Relaxed structures: P63/mmc Zr(10-10) on Cmcm SrSn(010)

4 cells of Zr(10-10) on 3 of SrSn(010), with [0001] along [100]; the film is strained by +4.3% and −1.4% in the plane and −1.5% along its normal. The learned potential PET-MAD placed the film on the substrate, for up to three pairs of terminations. DFT then relaxed up to 6 Å on each side of the interface, with the rest of the substrate held and the rest of the film rigid, and the same atoms of each slab alone.

The interface (Sn12Sr12Zr40), relaxed in r2SCAN+rVV10:
64
Lattice="0 5.0708 0 -13.4987 0 0 0 0 38.4" pbc="T T F"
Sr -12.372 2.539 7.628
Sr -7.873 2.539 7.628
Sr -3.373 2.539 7.628
Sn -10.124 0.001 8.139
Sn -5.625 0.001 8.139
Sn -1.125 0.001 8.139
Sn -12.373 0.001 10.096
Sn -7.873 0.001 10.096
Sn -3.374 0.001 10.096
Sr -10.125 2.537 10.804
Sr -5.625 2.537 10.804
Sr -1.126 2.537 10.804
Sr -12.367 5.069 13.534
Sr -7.872 5.069 13.589
Sr -3.362 5.069 13.551
Sn -1.114 2.534 14.098
Sn -10.074 2.533 14.275
Sn -5.662 2.533 14.33
Sn -12.41 2.533 16.101
Sn -3.303 2.533 16.137
Sn -7.877 2.533 16.41
Sr -10.248 5.068 16.782
Sr -5.494 5.068 16.779
Sr -1.093 5.068 16.798
Zr -12.639 2.532 19.104
Zr -2.876 2.532 19.113
Zr -9.438 2.532 19.229
Zr -6.04 2.532 19.269
Zr -7.765 5.067 20.038
Zr -11.135 5.067 20.113
Zr -4.346 5.067 20.094
Zr -0.999 5.066 20.159
Zr -7.75 2.531 21.93
Zr -0.992 2.531 21.915
Zr -11.124 2.531 21.95
Zr -4.355 2.531 21.954
Zr -12.822 5.066 22.803
Zr -9.428 5.066 22.774
Zr -6.065 5.066 22.753
Zr -2.668 5.066 22.804
Zr -12.801 2.531 24.698
Zr -9.427 2.531 24.698
Zr -6.052 2.531 24.698
Zr -2.677 2.531 24.698
Zr -11.112 5.066 25.543
Zr -7.738 5.066 25.543
Zr -4.363 5.066 25.543
Zr -0.988 5.066 25.543
Zr -11.127 2.537 27.485
Zr -7.753 2.537 27.485
Zr -4.378 2.537 27.485
Zr -1.004 2.537 27.485
Zr -12.809 5.069 28.23
Zr -9.435 5.069 28.23
Zr -6.06 5.069 28.23
Zr -2.686 5.069 28.23
Zr -12.822 2.532 30.122
Zr -9.447 2.532 30.122
Zr -6.072 2.532 30.122
Zr -2.698 2.532 30.122
Zr -11.136 5.066 30.799
Zr -7.761 5.066 30.799
Zr -4.386 5.066 30.799
Zr -1.012 5.066 30.799

The strained slab of P63/mmc Zr(10-10) alone (Zr40), relaxed in r2SCAN+rVV10:
40
Lattice="0 5.0708 0 -13.4987 0 0 0 0 25.6" pbc="T T F"
Zr -12.789 2.523 6.971
Zr -9.415 2.523 6.971
Zr -6.04 2.523 6.971
Zr -2.665 2.523 6.971
Zr -11.102 5.059 7.773
Zr -7.727 5.059 7.773
Zr -4.352 5.059 7.773
Zr -0.978 5.059 7.773
Zr -11.1 2.525 9.649
Zr -7.725 2.525 9.649
Zr -4.351 2.525 9.649
Zr -0.976 2.525 9.649
Zr -12.788 5.06 10.449
Zr -9.413 5.06 10.449
Zr -6.038 5.06 10.449
Zr -2.664 5.06 10.449
Zr -12.782 2.522 12.377
Zr -9.407 2.522 12.377
Zr -6.033 2.522 12.377
Zr -2.658 2.522 12.377
Zr -11.093 5.057 13.221
Zr -7.719 5.057 13.221
Zr -4.344 5.057 13.221
Zr -0.969 5.057 13.221
Zr -11.108 2.528 15.164
Zr -7.734 2.528 15.164
Zr -4.359 2.528 15.164
Zr -0.984 2.528 15.164
Zr -12.79 5.061 15.909
Zr -9.416 5.061 15.909
Zr -6.041 5.061 15.909
Zr -2.666 5.061 15.909
Zr -12.803 2.523 17.8
Zr -9.428 2.523 17.8
Zr -6.053 2.523 17.8
Zr -2.679 2.523 17.8
Zr -11.117 5.058 18.477
Zr -7.742 5.058 18.477
Zr -4.367 5.058 18.477
Zr -0.993 5.058 18.477
